Relaxed crystal structures

Pr3Ni4Ga2 (C2/m), relaxed in r2SCAN:
{"group": "C2/m", "cell": {"a": 10.221, "b": 4.153, "c": 8.236, "beta": 99.5}, "sites": [["Pr", "2a", 0, 0, 0], ["Pr", "4i", 0.3773, 0, 0.6202], ["Ni", "4i", 0.0849, 0, 0.6396], ["Ni", "4i", 0.2598, 0, 0.9146], ["Ga", "4i", 0.3226, 0, 0.2137]]}

Dy4Ni3Ga (Pmm2), relaxed in r2SCAN:
{"group": "Pmm2", "cell": {"a": 3.726, "b": 4.289, "c": 10.251}, "sites": [["Dy", "1a", 0, 0, 0], ["Dy", "1b", 0, 0.5, 0.2967], ["Dy", "1c", 0.5, 0, 0.5079], ["Dy", "1d", 0.5, 0.5, 0.7718], ["Ni", "1a", 0, 0, 0.7092], ["Ni", "1b", 0, 0.5, 0.572], ["Ni", "1c", 0.5, 0, 0.2141], ["Ga", "1d", 0.5, 0.5, 0.0746]]}

LaNiGa (P21/c), relaxed in r2SCAN:
{"group": "P2_1/c", "cell": {"a": 5.987, "b": 6.379, "c": 7.963, "beta": 124.98}, "sites": [["La", "4e", 0.2043, 0.1395, 0.4104], ["Ni", "4e", 0.3672, 0.6087, 0.3338], ["Ga", "4e", 0.2749, 0.6334, 0.5879]]}

Ni6GaTe2 (I4mm), relaxed in r2SCAN:
{"group": "I4mm", "cell": {"a": 3.729, "c": 18.628}, "sites": [["Ni", "2a", 0, 0, 0], ["Ni", "2a", 0, 0, 0.3094], ["Ni", "4b", 0, 0.5, 0.0874], ["Ni", "4b", 0, 0.5, 0.4122], ["Ga", "2a", 0, 0, 0.4995], ["Te", "2a", 0, 0, 0.1743], ["Te", "2a", 0, 0, 0.8182]]}

Ni2GaGe3 (C2221), relaxed in r2SCAN:
{"group": "C222_1", "cell": {"a": 5.682, "b": 10.786, "c": 5.677}, "sites": [["Ni", "4b", 0, 0.1337, 0.25], ["Ni", "4b", 0, 0.365, 0.25], ["Ga", "4a", 0.2531, 0, 0], ["Ge", "4a", 0.7543, 0, 0], ["Ge", "8c", 0.1559, 0.2534, 0.5934]]}

Ni2GaGe3 (P-4m2), relaxed in r2SCAN:
{"group": "P-4m2", "cell": {"a": 3.985, "c": 5.676}, "sites": [["Ni", "2g", 0, 0.5, 0.2524], ["Ga", "1a", 0, 0, 0], ["Ge", "1b", 0.5, 0.5, 0], ["Ge", "1c", 0.5, 0.5, 0.5], ["Ge", "1d", 0, 0, 0.5]]}

Ni2GaGe3 (R3m), relaxed in r2SCAN:
{"group": "R3m", "cell": {"a": 3.996, "c": 19.543}, "sites": [["Ni", "3a", 0, 0, 0], ["Ni", "3a", 0, 0, 0.5031], ["Ga", "3a", 0, 0, 0.1265], ["Ge", "3a", 0, 0, 0.3789], ["Ge", "3a", 0, 0, 0.6266], ["Ge", "3a", 0, 0, 0.8738]]}

Ni6GaTe2 (I-4m2), relaxed in r2SCAN:
{"group": "I-4m2", "cell": {"a": 3.71, "c": 19.772}, "sites": [["Ni", "2a", 0, 0, 0], ["Ga", "2b", 0, 0, 0.5], ["Ni", "2c", 0, 0.5, 0.25], ["Ni", "4f", 0, 0.5, 0.0815], ["Ni", "4f", 0, 0.5, 0.9164], ["Te", "4e", 0, 0, 0.1683]]}

LaNiGa (Pnma), relaxed in r2SCAN:
{"group": "Pnma", "cell": {"a": 7.529, "b": 4.624, "c": 6.749}, "sites": [["La", "4c", 0.0352, 0.25, 0.6768], ["Ni", "4c", 0.3502, 0.25, 0.4192], ["Ga", "4c", 0.1778, 0.25, 0.1096]]}
